Relaxed surfaces of ScCoPd14Th4 (C2/m)

Miller indices refer to the conventional cell with roughly a = 10.1 Å, b = 5.8 Å, c = 12.4 Å, beta = 105.7°. A slab's termination, or an adsorbate's site, needn't be the most stable one. Unless it was free, the lattice is the bulk crystal's, which may come from another functional.

A (001) slab (1 Co, 14 Pd, 1 Sc and 4 Th atoms, net moment 1 μB), relaxed in r2SCAN with the first 4 atoms held:
20
Lattice="5.8426 0 0 -2.9213 5.07 0 0 0 25.2221" pbc="T T F"
Th 0 3.475 12.412
Pd 1.528 0.925 12.464
Pd 4.314 0.925 12.464
Pd 2.921 3.369 12.499
Th 2.921 1.685 7.794
Pd 0 1.672 7.952
Pd -1.467 4.295 7.993
Pd 1.467 4.295 7.993
Co 2.921 0.088 10.097
Pd 1.482 2.549 10.148
Pd 4.361 2.549 10.148
Sc 0 0.04 10.208
Th 0 0.071 14.912
Pd 2.921 0.085 14.929
Pd -1.47 2.597 14.919
Pd 1.47 2.597 14.919
Pd 0 1.757 17.273
Pd -1.465 4.296 17.273
Pd 1.465 4.296 17.273
Th 2.921 1.762 17.414

A (001) slab (1 Co, 14 Pd, 1 Sc and 4 Th atoms, net moment 1.8 μB), relaxed in r2SCAN:
20
Lattice="5.8426 0 0 -2.9213 5.07 0 0 0 25.183" pbc="T T F"
Th 0 0.111 7.819
Pd 2.921 0.115 7.858
Pd -1.458 2.664 7.859
Pd 1.458 2.664 7.859
Th 2.921 1.804 10.181
Pd 0 1.792 10.26
Pd -1.403 4.311 10.318
Pd 1.403 4.311 10.318
Sc 0 0 12.592
Co 2.921 0 12.592
Pd -1.461 2.535 12.592
Pd 1.461 2.535 12.592
Pd 1.519 0.759 14.865
Pd 4.324 0.759 14.865
Pd 2.921 3.278 14.924
Th 0 3.266 15.003
Pd 1.463 2.406 17.324
Pd 4.379 2.406 17.324
Pd 0 4.955 17.325
Th 2.921 4.959 17.364

A (100) slab (3 Co, 42 Pd, 3 Sc and 12 Th atoms, net moment 3.6 μB), relaxed in r2SCAN with the first 20 atoms held:
60
Lattice="5.8426 0 0 0 12.3847 0 0 0 29.3521" pbc="T T F"
Pd 1.461 11.725 12.705
Pd 4.382 11.725 12.705
Pd 1.528 1.989 13.658
Pd 4.314 1.989 13.658
Pd 2.921 4.598 13.839
Th 0 4.518 13.855
Pd 1.468 7.136 14.021
Pd 4.375 7.136 14.021
Pd 0 9.678 14.12
Th 2.921 9.789 14.2
Sc 0 0 15.153
Co 2.921 0 15.153
Th 2.921 2.596 16.105
Pd 0 2.706 16.185
Pd 1.468 5.248 16.284
Pd 4.375 5.248 16.284
Pd 2.921 7.787 16.466
Th 0 7.867 16.45
Pd 1.528 10.396 16.647
Pd 4.314 10.396 16.647
Pd 1.455 10.383 8.247
Pd 4.388 10.383 8.247
Pd 1.43 0.646 8.918
Pd 4.413 0.646 8.918
Th 2.921 3.095 8.868
Pd 0 3.234 9.01
Pd 1.469 5.659 9.135
Pd 4.374 5.659 9.135
Pd 2.921 8.131 9.055
Th 0 8.205 9.089
Co 0 10.983 10.339
Sc 2.921 10.975 10.413
Th 0 1.398 11.22
Pd 2.921 1.401 11.318
Pd 1.485 3.925 11.4
Pd 4.357 3.925 11.4
Pd 0 6.45 11.55
Th 2.921 6.543 11.463
Pd 1.369 9.017 11.738
Pd 4.473 9.017 11.738
Pd 1.454 0.653 17.579
Pd 4.388 0.653 17.579
Pd 1.381 3.319 18.561
Pd 4.462 3.319 18.561
Pd 0 5.895 18.743
Th 2.921 5.895 18.799
Pd 1.471 8.472 18.916
Pd 4.372 8.472 18.916
Pd 2.921 10.978 19
Th 0 11.058 19.136
Sc 2.921 1.328 19.925
Co 0 1.447 20.031
Pd 2.921 4.107 20.941
Th 0 3.809 21.05
Pd 1.451 6.586 21.137
Pd 4.391 6.586 21.137
Pd 0 9.071 21.285
Th 2.921 9.24 21.396
Pd 1.43 11.847 21.399
Pd 4.413 11.847 21.399

A (11-1) slab (3 Co, 42 Pd, 3 Sc and 12 Th atoms, net moment 4 μB), relaxed in r2SCAN with the first 20 atoms held:
60
Lattice="5.8514 0 0 0.1406 12.446 0 0 0 29.2485" pbc="T T F"
Pd 1.467 0.702 12.674
Co 4.393 0.702 12.674
Pd 1.46 3.421 13.639
Pd 4.499 3.384 13.636
Th 3.001 5.93 13.839
Pd 0.071 6.002 13.824
Pd 4.472 8.544 13.966
Pd 1.538 8.554 13.967
Pd 3.037 11.136 14.03
Th 5.916 11.2 14.065
Sc 2.934 1.404 15.106
Pd 5.86 1.404 15.106
Th 0.094 4.055 16.146
Pd 2.973 4.119 16.181
Pd 1.538 6.71 16.245
Pd 4.471 6.701 16.244
Th 3.009 9.324 16.373
Pd 5.938 9.253 16.387
Pd 4.549 11.834 16.572
Pd 1.511 11.871 16.575
Pd 4.546 11.841 8.095
Co 1.38 11.981 8.21
Pd 1.542 2.06 8.825
Pd 4.439 2.078 8.816
Th 0.094 4.488 8.864
Pd 3.01 4.638 9.03
Pd 1.584 7.108 9.126
Pd 4.516 7.1 9.116
Pd 0.262 9.7 9.084
Th 3.141 9.69 9.088
Pd 2.982 12.413 10.276
Sc 5.756 0.01 10.422
Th 3.011 2.689 11.209
Pd 0.041 2.76 11.327
Pd 1.528 5.293 11.378
Pd 4.49 5.306 11.38
Th 0.108 7.909 11.426
Pd 3.035 7.846 11.515
Pd 1.627 10.389 11.688
Pd 4.394 10.432 11.715
Pd 4.398 2.064 17.544
Co 1.513 2.058 17.573
Pd 1.575 4.709 18.532
Pd 4.382 4.759 18.558
Pd 3.003 7.338 18.68
Th 5.933 7.339 18.736
Pd 1.553 9.91 18.839
Pd 4.521 9.917 18.84
Pd 0.024 0.031 18.891
Th 2.929 0.004 19.06
Sc 5.861 2.693 19.921
Pd 2.937 2.791 20.041
Pd 0.08 5.559 20.897
Th 3.004 5.462 21.002
Pd 1.561 8.033 21.089
Pd 4.476 8.032 21.088
Pd 3.041 10.497 21.217
Th 0.123 10.689 21.345
Pd 1.468 0.695 21.368
Pd 4.375 0.689 21.376

A (110) slab (3 Co, 42 Pd, 3 Sc and 12 Th atoms, net moment 2.8 μB), relaxed in r2SCAN with the first 26 atoms held:
60
Lattice="5.8514 0 0 -2.7939 12.0654 0 0 0 30.4913" pbc="T T F"
Pd -1.396 7.002 12.647
Pd 1.537 6.994 12.642
Th 3.011 2.006 12.827
Pd 0.038 2.051 12.885
Pd -1.327 11.728 13.315
Co 1.599 11.728 13.315
Pd 0.102 9.339 13.746
Th 2.981 9.384 13.803
Pd 1.537 4.388 13.983
Pd 4.455 4.396 13.988
Pd 3.004 6.666 15.143
Th 0.074 6.737 15.159
Pd 4.499 1.728 15.277
Pd 1.46 1.761 15.295
Sc 0.141 11.39 15.824
Pd 3.066 11.39 15.824
Pd -1.424 8.986 16.37
Pd 1.615 8.953 16.353
Pd 0.071 4.049 16.505
Th 3.001 3.977 16.489
Pd -1.38 6.318 17.659
Pd 1.538 6.326 17.664
Th 0.094 1.331 17.844
Pd 2.973 1.375 17.902
Co -1.318 11.052 18.332
Pd 1.608 11.052 18.332
Th 0.129 2.709 7.862
Pd 2.903 2.732 8.106
Co 1.554 0.369 8.54
Pd 4.488 0.392 8.454
Th 0.093 10.076 8.739
Pd 3.098 10.195 8.949
Pd 4.477 5.033 8.966
Pd 1.515 5.064 8.985
Pd 0.088 7.395 10.022
Th 3.013 7.374 9.961
Pd 1.49 2.38 10.379
Pd 4.405 2.453 10.352
Pd 0.116 11.991 10.847
Sc 3.013 12.061 10.939
Pd -1.293 9.553 11.314
Pd 1.497 9.575 11.316
Th 0.063 4.722 11.427
Pd 2.989 4.761 11.501
Pd 3.064 8.667 18.735
Th 0.116 8.595 18.919
Pd 1.51 3.671 19.005
Pd 4.48 3.659 19.001
Pd 0.078 5.89 20.152
Th 3.007 5.986 20.247
Pd 1.548 0.996 20.277
Pd 4.377 1.042 20.324
Pd 0.1 10.709 20.725
Sc 3.056 10.655 20.654
Pd -1.336 8.222 21.333
Pd 1.537 8.218 21.336
Pd 2.975 3.24 21.436
Th 0.057 3.158 21.613
Pd 1.497 5.421 22.522
Pd 4.492 5.425 22.525
